Relaxed structures from a DFT study of these cases:
- the reaction Mo(CO)4* + CO(g) → Mo(CO)5* at the added Mo atom (originally bonded to 4 Mo) on Mo(110) with an adatom
- the reaction Mo* + 5 CO(g) → Mo(CO)5(g) at the added Mo atom (originally bonded to 4 Mo) on Mo(110) with an adatom
- the added Mo atom (originally bonded to 4 Mo) carrying 5 CO on Mo(110) with an adatom
- the etch reaction Mo(s) + 5 CO(g) → Mo(CO)5(g) of bulk Mo (Im-3m)
- the added Mo atom (originally bonded to 4 Mo) carrying 4 CO on Mo(110) with an adatom
- the reaction Mo(CO)5* → Mo(CO)5(g) at the added Mo atom (originally bonded to 4 Mo) on Mo(110) with an adatom

They can include metastable forms and reference structures, such as a clean host or a free molecule. Learned potentials proposed many of the starting structures, and made any amorphous part.

A slab (5 C, 76 Mo and 5 O atoms), relaxed in r2SCAN+rVV10 with the first 25 atoms held:
86
Lattice="15.7201 0 0 7.8601 11.1158 0 0 0 25" pbc="T T F"
Mo 0 0 6
Mo 3.144 0 6
Mo 6.288 0 6
Mo 9.432 0 6
Mo 12.576 0 6
Mo 1.572 2.223 6
Mo 4.716 2.223 6
Mo 7.86 2.223 6
Mo 11.004 2.223 6
Mo 14.148 2.223 6
Mo 3.144 4.446 6
Mo 6.288 4.446 6
Mo 9.432 4.446 6
Mo 12.576 4.446 6
Mo 15.72 4.446 6
Mo 4.716 6.67 6
Mo 7.86 6.67 6
Mo 11.004 6.67 6
Mo 14.148 6.67 6
Mo 17.292 6.67 6
Mo 6.288 8.893 6
Mo 9.432 8.893 6
Mo 12.576 8.893 6
Mo 15.72 8.893 6
Mo 18.864 8.893 6
Mo 6.262 2.207 8.134
Mo 9.403 2.227 8.113
Mo 12.605 2.227 8.113
Mo 15.746 2.207 8.134
Mo 4.695 4.439 8.148
Mo 7.799 4.446 8.108
Mo 14.21 4.446 8.108
Mo 17.313 4.439 8.148
Mo 11.004 4.461 8.099
Mo 6.249 6.678 8.118
Mo 9.395 6.682 8.116
Mo 12.613 6.682 8.116
Mo 15.759 6.678 8.118
Mo 7.854 0.007 8.153
Mo 11.004 0.011 8.152
Mo 14.154 0.008 8.153
Mo 3.144 2.211 8.157
Mo 18.864 6.671 8.157
Mo 7.851 8.883 8.165
Mo 11.004 8.896 8.163
Mo 14.156 8.883 8.165
Mo 17.293 8.91 8.153
Mo 20.435 8.91 8.153
Mo 9.436 11.093 8.153
Mo 12.572 11.093 8.153
Mo 6.278 4.464 10.241
Mo 15.73 4.463 10.241
Mo 11.004 6.654 10.243
Mo 1.553 2.192 10.282
Mo 4.735 2.192 10.281
Mo 11.004 2.246 10.35
Mo 3.144 4.433 10.278
Mo 9.34 4.454 10.267
Mo 12.669 4.454 10.267
Mo 17.291 6.685 10.281
Mo 20.437 6.685 10.281
Mo 15.757 8.931 10.281
Mo 18.864 8.925 10.292
Mo 21.971 8.931 10.281
Mo 7.856 11.073 10.295
Mo 11.004 11.058 10.302
Mo 14.152 11.072 10.295
Mo 7.885 2.239 10.376
Mo 14.124 2.239 10.376
Mo 7.839 6.644 10.361
Mo 14.169 6.644 10.361
Mo 9.402 8.899 10.408
Mo 12.606 8.899 10.409
Mo 17.294 11.112 10.351
Mo 20.435 11.112 10.351
C 9.545 2.698 11.825
C 12.464 2.698 11.825
C 9.544 6.045 11.769
C 12.465 6.046 11.768
O 8.947 7.196 12.093
O 13.061 7.197 12.092
Mo 11.004 4.616 12.351
O 9.572 3.04 13.032
O 12.436 3.04 13.032
C 11.004 5.81 14.007
O 11.004 6.564 14.86

A slab (5 C, 76 Mo and 5 O atoms), relaxed in r2SCAN+rVV10 with the first 25 atoms held:
86
Lattice="15.7201 0 0 7.8601 11.1158 0 0 0 25" pbc="T T F"
Mo 0 0 6
Mo 3.144 0 6
Mo 6.288 0 6
Mo 9.432 0 6
Mo 12.576 0 6
Mo 1.572 2.223 6
Mo 4.716 2.223 6
Mo 7.86 2.223 6
Mo 11.004 2.223 6
Mo 14.148 2.223 6
Mo 3.144 4.446 6
Mo 6.288 4.446 6
Mo 9.432 4.446 6
Mo 12.576 4.446 6
Mo 15.72 4.446 6
Mo 4.716 6.67 6
Mo 7.86 6.67 6
Mo 11.004 6.67 6
Mo 14.148 6.67 6
Mo 17.292 6.67 6
Mo 6.288 8.893 6
Mo 9.432 8.893 6
Mo 12.576 8.893 6
Mo 15.72 8.893 6
Mo 18.864 8.893 6
Mo 6.262 2.21 8.124
Mo 9.404 2.223 8.104
Mo 12.605 2.218 8.103
Mo 15.741 2.209 8.127
Mo 4.694 4.441 8.145
Mo 7.806 4.45 8.11
Mo 10.995 4.459 8.096
Mo 14.204 4.458 8.116
Mo 6.256 6.676 8.118
Mo 9.409 6.677 8.139
Mo 12.605 6.672 8.125
Mo 15.754 6.682 8.124
Mo 9.434 11.099 8.148
Mo 12.578 11.112 8.138
Mo 7.856 0.01 8.152
Mo 11.004 0.002 8.152
Mo 14.155 0.003 8.152
Mo 3.139 2.218 8.15
Mo 17.303 4.447 8.151
Mo 18.862 6.671 8.158
Mo 7.857 8.879 8.168
Mo 10.997 8.887 8.161
Mo 14.156 8.879 8.164
Mo 17.289 8.909 8.155
Mo 20.437 8.905 8.151
Mo 12.616 4.425 10.222
Mo 6.282 4.465 10.241
Mo 15.727 4.463 10.235
Mo 6.292 0.016 10.306
Mo 4.734 2.198 10.282
Mo 10.995 2.214 10.323
Mo 17.271 2.195 10.276
Mo 3.144 4.442 10.282
Mo 9.352 4.438 10.27
Mo 4.726 6.681 10.279
Mo 11.07 6.657 10.337
Mo 17.296 6.685 10.29
Mo 15.732 8.909 10.278
Mo 18.862 8.924 10.29
Mo 21.979 8.929 10.279
Mo 12.583 8.954 10.281
Mo 7.86 11.062 10.302
Mo 11 11.103 10.301
Mo 7.878 2.227 10.367
Mo 14.122 2.237 10.362
Mo 7.858 6.638 10.374
Mo 9.429 8.901 10.393
Mo 17.289 11.102 10.36
Mo 20.438 11.112 10.354
Mo 14.14 6.665 10.451
C 9.523 2.632 11.809
C 12.483 2.63 11.8
C 9.573 5.985 11.773
C 12.584 5.834 11.933
O 9.052 7.187 12.061
Mo 11.011 4.513 12.361
O 13.531 6.512 12.461
O 9.58 2.949 13.023
O 12.447 2.943 13.014
C 10.998 5.661 14.062
O 10.996 6.386 14.938

A molecule (5 C, 1 Mo and 5 O atoms), relaxed in r2SCAN+rVV10:
11
pbc="F F F"
Mo -0.227 0.155 0.443
C -0.794 1.88 -0.504
O -1.079 2.82 -1.088
C 0.377 -1.598 1.314
O 0.744 -2.592 1.741
C 1.538 1.036 0.992
O 2.55 1.505 1.237
C 0.613 -0.417 -1.193
O 1.115 -0.758 -2.173
C -1.954 -0.752 -0.181
O -2.883 -1.279 -0.588

A molecule (5 C, 1 Mo and 5 O atoms, net moment 2 μB), relaxed in r2SCAN+rVV10:
11
pbc="F F F"
Mo 0 -0.001 0.001
C -0.274 -1.845 0.812
O -0.428 -2.883 1.269
C -1.33 0.785 1.338
O -2.074 1.225 2.086
C -1.177 0.621 -1.536
O -1.841 0.97 -2.401
C 1.33 -0.788 -1.337
O 2.074 -1.228 -2.085
C 1.451 1.226 0.722
O 2.269 1.915 1.13
